Relaxed surfaces of MgNi4As2 (P42/mnm)

Miller indices refer to the conventional cell with roughly a = 7.1 Å, c = 3.7 Å. A slab's termination, or an adsorbate's site, needn't be the most stable one. Unless it was free, the lattice is the bulk crystal's, which may come from another functional.

A (211) slab with CH3 added as an adsorbate (As16CH3Mg8Ni32), relaxed in r2SCAN with the first 28 atoms held:
60
Lattice="8.0213 0 0 -3.3111 9.6549 0 0 0 23.0737" pbc="T T F"
As 4.112 1.676 5.897
As 0.084 1.44 6.008
Ni 1.867 9.325 6.166
Ni 2.064 2.504 6.599
Ni 3.22 7.114 6.636
Mg 4.315 4.547 6.724
As 0.991 7.324 6.786
Ni -0.13 3.525 6.924
Mg -0.998 9.446 6.856
Ni 1.701 5.126 6.977
Ni -0.736 5.883 7.09
Ni 6.081 1.711 7.192
As 5.378 7.179 7.201
Ni 4.23 9.292 7.335
Ni 3.781 1.728 8.295
As 6.3 3.609 8.523
Ni 1.774 9.079 8.512
As 2.404 3.664 8.572
Mg 0.534 1.759 8.992
Ni 0.299 4.686 9.074
Ni 5.941 5.827 9.105
Mg 2.871 6.562 9.089
Ni 0.068 7.256 9.053
Ni -2.242 8.321 9.276
As -0.256 9.537 9.534
Ni 5.796 1.659 9.739
As 3.721 9.288 9.659
Ni 4.367 3.837 9.758
Ni 3.419 1.773 10.846
Ni 1.988 3.977 10.823
As 0.74 5.995 10.905
As 4.733 5.741 11.033
Ni -1.313 6.972 11.292
Ni 4.376 8.009 11.494
Mg 1.547 8.699 11.535
Ni -1.455 9.464 11.501
Ni 7.404 0.887 11.562
Mg -0.823 3.921 11.6
As 1.396 2.038 11.964
As 5.39 1.956 12.032
Ni 2.701 6.175 12.042
Ni 4.016 3.895 12.264
Ni 0.301 6.076 13.236
Ni 1.732 3.891 13.352
As -0.934 8.097 13.379
Ni -2.861 9.361 13.49
Mg 3.334 1.163 13.72
Ni -0.09 2.107 13.663
Mg 5.485 5.876 13.714
As 3.418 7.923 13.697
Ni 6.028 0.542 13.764
Ni 5.784 3.24 13.93
Ni 1.201 8.285 14.124
Ni 2.554 5.956 14.409
As -0.248 4.229 14.561
As 3.705 3.997 14.656
C 4.752 0.206 15.428
H 5.692 0.653 15.798
H 3.97 0.897 15.793
H 1.302 8.939 16.029

A (211) slab with CH3 added as an adsorbate (As16CH3Mg8Ni32), relaxed in r2SCAN with the first 28 atoms held:
60
Lattice="8.0213 0 0 -3.3111 9.6549 0 0 0 23.0737" pbc="T T F"
As 4.112 1.676 5.897
As 0.084 1.44 6.008
Ni 1.867 9.325 6.166
Ni 2.064 2.504 6.599
Ni 3.22 7.114 6.636
Mg 4.315 4.547 6.724
As 0.991 7.324 6.786
Ni -0.13 3.525 6.924
Mg -0.998 9.446 6.856
Ni 1.701 5.126 6.977
Ni -0.736 5.883 7.09
Ni 6.081 1.711 7.192
As 5.378 7.179 7.201
Ni 4.23 9.292 7.335
Ni 3.781 1.728 8.295
As 6.3 3.609 8.523
Ni 1.774 9.079 8.512
As 2.404 3.664 8.572
Mg 0.534 1.759 8.992
Ni 0.299 4.686 9.074
Ni 5.941 5.827 9.105
Mg 2.871 6.562 9.089
Ni 0.068 7.256 9.053
Ni -2.242 8.321 9.276
As -0.256 9.537 9.534
Ni 5.796 1.659 9.739
As 3.721 9.288 9.659
Ni 4.367 3.837 9.758
Ni 3.404 1.772 10.833
Ni 1.975 3.959 10.823
As 0.756 5.998 10.922
As 4.737 5.728 11.04
Ni -1.308 6.969 11.315
Ni 7.467 0.923 11.5
Ni 4.353 7.983 11.467
Ni -1.501 9.457 11.473
Mg -0.794 3.893 11.587
Mg 1.474 8.697 11.607
As 1.456 2.032 12.047
As 5.377 1.961 12.004
Ni 2.7 6.114 12.127
Ni 3.993 3.885 12.267
Ni 0.219 6.052 13.242
Ni 1.679 3.952 13.364
As -0.892 8.169 13.379
Ni -2.875 9.345 13.469
Ni 6.04 0.508 13.608
Ni -0.144 2.104 13.634
As 3.361 7.943 13.648
Mg 5.488 5.891 13.694
Mg 3.447 1.201 13.879
Ni 5.681 3.171 13.968
Ni 1.176 8.245 14.289
As -0.343 4.19 14.544
As 3.635 4.087 14.637
Ni 2.377 6.088 14.589
C 1.527 7.136 16.065
H 1.169 8.189 16.186
H 0.749 6.483 16.46
H 2.431 7.091 16.682
